Relaxed structures from a DFT study of an O vacancy holding one H in amorphous Ga2O3

They can include metastable forms and reference structures, such as a clean host or a free molecule. Learned potentials proposed many of the starting structures, and made any amorphous part.

A periodic cell (Ga72HO107, charge +1), relaxed in r2SCAN:
180
Lattice="12.9476 0 0 0 12.9476 0 0 0 12.9476" pbc="T T T"
O 0.131 8.56 0
Ga 2.101 1.058 0.058
O 12.102 5.974 0.251
O 2.548 7.033 0.326
Ga 1.985 8.771 0.297
O 10.449 0.45 0.361
O 5.965 11.57 0.405
Ga 9.106 4.822 0.454
Ga 6.36 5.95 0.516
O 4.266 9.584 0.523
Ga 12.216 10.176 0.453
O 0.374 0.857 0.754
Ga 6.202 9.66 0.863
Ga 6.959 2.546 0.963
O 0.134 3.582 0.997
O 10.346 3.603 1.049
O 8.154 9.685 0.974
O 3.691 3.908 1.074
O 7.392 4.477 1.113
Ga 3.304 11.063 1.157
O 5.504 1.384 1.363
O 9.376 6.417 1.366
Ga 10.049 1.853 1.496
Ga 3.518 5.776 1.491
Ga 11.174 6.898 1.541
O 6.717 7.519 1.469
O 10.488 8.641 1.653
O 2.611 1.539 1.817
O 1.974 9.907 1.793
Ga 8.537 8.029 1.86
Ga 5.634 12.593 1.912
O 8.327 1.893 2.229
Ga 4.181 2.52 2.168
O 12.037 10.769 2.216
Ga 0.212 1.913 2.271
Ga 0.372 4.803 2.34
O 5.13 5.934 2.59
O 3.926 12.112 2.571
O 2.098 5.481 2.672
O 5.919 9.663 2.736
O 11.354 1.541 2.788
O 12.165 6.202 2.926
O 5.894 3.234 2.998
Ga 5.354 7.846 2.993
Ga 10.644 9.824 3.095
O 3.519 7.839 3.195
O 6.943 12.231 3.159
O 0.887 0.434 3.403
Ga 2.77 0.466 3.484
Ga 6.334 4.895 3.528
Ga 0.061 11.743 3.487
Ga 7.868 0.813 3.604
O 0.382 3.321 3.556
O 8.224 8.486 3.672
Ga 2.421 9.318 3.655
O 9.237 10.892 3.7
Ga 7.368 10.345 3.774
O 3.892 1.967 3.953
O 7.86 5.637 4.198
Ga 2.272 6.459 4.243
O 1.25 8.004 4.227
O 1.491 10.848 4.248
O 11.297 8.61 4.284
O 10.205 3.686 4.444
Ga 10.815 1.989 4.487
Ga 12.583 7.208 4.5
O 9.431 0.711 4.658
O 11.648 11.874 4.738
Ga 5.404 2.629 4.805
O 5.769 7.517 4.853
O 6.966 1.671 4.994
O 0.663 5.633 5.115
Ga 7.795 7.35 5.065
Ga 0.386 3.801 5.295
O 5.61 4.503 5.318
Ga 9.18 4.824 5.305
O 3.532 9.785 5.273
Ga 9.789 11.738 5.31
O 2.837 0.074 5.423
O 6.579 10.159 5.469
O 3.192 5.786 5.702
O 9.606 6.74 5.755
O 12.067 1.591 5.885
Ga 4.976 6.143 5.941
Ga 2.389 11.211 5.888
Ga 10.601 8.359 6.001
Ga 5.051 9.115 6.107
O 8.077 12.29 6.162
Ga 8.27 1.163 6.322
O 1.893 3.216 6.254
O 9.908 9.998 6.3
Ga 12.2 12.698 6.322
O 12.179 7.475 6.366
Ga 2.541 1.505 6.528
O 4.474 2.17 6.63
O 12.087 4.12 6.643
O 0.72 11.782 6.835
H 4.342 3.087 6.947
O 7.468 7.484 6.898
O 9.614 2.215 7.008
O 8.486 4.713 7.031
Ga 6.798 11.299 7.016
O 10.577 12.349 7.147
Ga 2.501 4.81 7.208
O 4.673 7.457 7.236
Ga 12.357 5.888 7.269
Ga 11.359 2.634 7.451
O 7.247 1.941 7.692
Ga 9.085 6.404 7.747
O 2.997 11.049 7.723
O 5.562 9.957 7.752
O 5.564 12.551 7.885
Ga 9.917 10.835 7.98
Ga 5.599 1.415 8.095
O 1.05 5.644 8.108
Ga 7.63 8.847 8.143
O 1.869 0.962 8.167
Ga 8.556 3.263 8.258
O 10.887 5.975 8.331
O 9.473 8.261 8.31
O 8.074 10.636 8.313
Ga 1.632 12.054 8.462
Ga 4.504 11.257 8.802
O 12.143 1.689 8.859
Ga 5.067 7.208 9.01
O 10.258 3.489 9.123
Ga 3.86 4.115 9.197
O 5.483 5.402 9.236
O 4.534 2.292 9.332
O 10.919 10.242 9.426
O 8.655 5.946 9.537
O 6.667 8.005 9.462
Ga 0.913 1.801 9.623
O 1.725 3.413 9.552
O 7.426 3.442 9.795
O 0.672 11.313 9.815
Ga 0.903 5.004 9.903
Ga 10.316 8.535 9.937
O 3.228 12.396 9.988
Ga 10.705 1.942 10.137
Ga 10.511 5.307 10.079
Ga 7.102 5.184 10.173
O 8.947 1.281 10.327
O 4.088 7.75 10.514
O 5.218 10.775 10.5
Ga 4.109 0.952 10.638
O 11.343 7.284 10.669
Ga 11.895 11.24 10.685
O 5.97 0.573 10.803
O 12.266 4.801 10.761
O 3.492 4.691 10.944
O 1.393 6.487 10.935
O 11.102 12.896 10.859
Ga 7.218 2.087 11.041
O 8.903 8.775 11.145
O 1.019 0.809 11.189
Ga 7.322 7.899 11.163
Ga 1.814 11.527 11.333
Ga 4.391 9.385 11.516
Ga 6.368 11.855 11.544
Ga 3.216 6.463 11.579
O 11.63 2.373 11.684
O 2.49 9.741 11.657
O 8.23 11.674 11.683
O 9.928 4.745 11.778
O 7.203 6.168 11.779
Ga 12.748 7.009 11.805
Ga 9.27 0.292 11.887
O 3.409 1.964 11.978
O 6.212 8.994 12.064
O 6.041 3.198 12.168
O 10.827 10.346 12.193
Ga 12.204 0.664 12.277
Ga 4.272 3.649 12.283
O 0.107 11.425 12.28
Ga 9.042 10.147 12.389
Ga 11.706 4.045 12.584
O 7.988 1.582 12.65
O 2.8 12.256 12.792
O 4.665 5.887 12.855

A periodic cell (Ga72HO107, charge +1), relaxed in HSE06:
180
Lattice="12.9476 0 0 0 12.9476 0 0 0 12.9476" pbc="T T T"
O 0.142 8.56 0.001
Ga 2.108 1.056 0.058
O 12.089 5.988 0.246
O 2.597 7.045 0.325
Ga 1.991 8.766 0.3
O 10.456 0.47 0.351
Ga 12.226 10.175 0.448
O 5.981 11.576 0.406
Ga 9.108 4.824 0.453
Ga 6.368 5.946 0.499
O 4.277 9.605 0.516
O 0.376 0.889 0.737
Ga 6.966 2.54 0.947
Ga 6.206 9.667 0.859
O 0.116 3.598 1.009
O 10.337 3.599 1.036
O 8.153 9.667 0.962
O 3.687 3.892 1.081
O 7.391 4.468 1.081
Ga 3.302 11.065 1.155
O 5.526 1.383 1.388
O 9.368 6.41 1.375
Ga 10.043 1.855 1.492
Ga 3.525 5.754 1.488
Ga 11.164 6.889 1.548
O 6.712 7.501 1.47
O 10.475 8.626 1.667
O 2.632 1.523 1.812
O 1.993 9.896 1.796
Ga 8.526 8.02 1.864
Ga 5.639 12.588 1.916
O 8.323 1.879 2.221
Ga 4.192 2.509 2.172
O 12.039 10.754 2.215
Ga 0.194 1.914 2.269
Ga 0.377 4.802 2.355
O 5.113 5.941 2.6
O 3.93 12.111 2.563
O 2.098 5.495 2.666
O 5.931 9.651 2.729
O 11.343 1.555 2.789
O 12.166 6.199 2.924
O 5.885 3.249 3.013
Ga 5.351 7.846 2.998
Ga 10.644 9.815 3.093
O 3.522 7.849 3.228
O 6.946 12.226 3.161
O 0.886 0.42 3.37
Ga 2.767 0.467 3.475
Ga 0.058 11.735 3.485
Ga 7.864 0.811 3.604
O 0.389 3.314 3.558
Ga 6.303 4.907 3.551
O 8.213 8.477 3.674
Ga 2.417 9.319 3.669
O 9.236 10.873 3.713
Ga 7.364 10.338 3.782
O 3.901 1.954 3.951
O 7.842 5.63 4.211
Ga 2.28 6.466 4.238
O 1.251 8.002 4.229
O 11.304 8.603 4.28
O 1.486 10.847 4.252
Ga 10.803 1.982 4.489
O 10.197 3.678 4.47
Ga 12.59 7.203 4.495
O 9.423 0.706 4.659
O 11.644 11.873 4.73
Ga 5.403 2.627 4.803
O 5.77 7.511 4.857
O 6.962 1.666 4.993
O 0.671 5.628 5.097
Ga 7.787 7.345 5.067
Ga 0.394 3.805 5.292
O 5.587 4.507 5.33
Ga 9.17 4.827 5.303
O 3.524 9.796 5.286
Ga 9.785 11.729 5.314
O 2.81 0.084 5.417
O 6.57 10.159 5.473
O 3.183 5.8 5.713
O 9.601 6.738 5.752
O 12.051 1.578 5.883
Ga 4.964 6.153 5.945
Ga 2.38 11.221 5.891
Ga 10.605 8.348 5.987
Ga 5.039 9.13 6.12
O 8.076 12.289 6.168
Ga 8.265 1.16 6.323
O 1.893 3.216 6.255
O 9.925 9.985 6.303
Ga 12.193 12.688 6.315
O 12.173 7.454 6.354
Ga 2.536 1.507 6.532
O 4.468 2.168 6.63
O 12.101 4.113 6.643
O 0.714 11.787 6.838
H 4.336 3.082 6.945
O 7.482 7.486 6.898
O 9.609 2.204 7.02
O 8.491 4.712 7.03
Ga 6.798 11.297 7.021
O 10.576 12.33 7.137
Ga 2.492 4.812 7.208
O 4.682 7.467 7.239
Ga 12.355 5.881 7.273
Ga 11.356 2.629 7.439
O 7.242 1.95 7.684
Ga 9.091 6.4 7.745
O 2.996 11.073 7.724
O 5.55 9.976 7.753
O 5.573 12.557 7.894
Ga 9.924 10.821 7.977
Ga 5.599 1.418 8.088
O 1.046 5.645 8.11
Ga 7.65 8.836 8.146
O 1.857 0.964 8.166
Ga 8.554 3.265 8.256
O 10.887 5.97 8.329
O 9.482 8.257 8.319
O 8.081 10.623 8.298
Ga 1.626 12.058 8.463
Ga 4.503 11.271 8.806
O 12.136 1.707 8.858
Ga 5.071 7.216 9.013
O 10.249 3.496 9.121
Ga 3.867 4.115 9.199
O 5.483 5.412 9.238
O 4.537 2.289 9.326
O 10.919 10.25 9.433
O 8.657 5.943 9.528
O 6.67 8.014 9.459
Ga 0.906 1.81 9.619
O 1.717 3.42 9.552
O 7.426 3.444 9.797
O 0.677 11.317 9.819
Ga 0.904 5.009 9.907
Ga 10.322 8.543 9.941
O 3.235 12.403 9.992
Ga 10.701 1.958 10.132
Ga 10.511 5.303 10.076
Ga 7.105 5.189 10.159
O 8.955 1.285 10.327
O 4.093 7.748 10.519
O 5.217 10.782 10.506
Ga 4.115 0.957 10.638
O 11.362 7.3 10.656
Ga 11.9 11.249 10.691
O 5.974 0.573 10.806
O 12.266 4.816 10.761
O 3.496 4.685 10.942
O 11.11 12.9 10.865
Ga 7.218 2.085 11.038
O 1.397 6.479 10.952
O 8.905 8.78 11.143
O 1.009 0.822 11.181
Ga 7.325 7.908 11.159
Ga 1.815 11.517 11.334
Ga 4.396 9.389 11.518
Ga 6.374 11.858 11.545
Ga 3.226 6.457 11.578
O 11.624 2.393 11.674
O 2.498 9.739 11.665
O 8.236 11.678 11.691
O 9.933 4.767 11.781
O 7.195 6.177 11.761
Ga 12.747 7.011 11.804
Ga 9.279 0.296 11.882
O 3.409 1.961 11.977
O 6.21 8.989 12.065
O 6.031 3.173 12.17
O 10.831 10.346 12.201
Ga 12.209 0.696 12.262
Ga 4.272 3.65 12.29
O 0.113 11.414 12.275
Ga 9.047 10.148 12.389
O 7.997 1.585 12.64
Ga 11.701 4.06 12.585
O 2.787 12.252 12.792
O 4.673 5.836 12.852
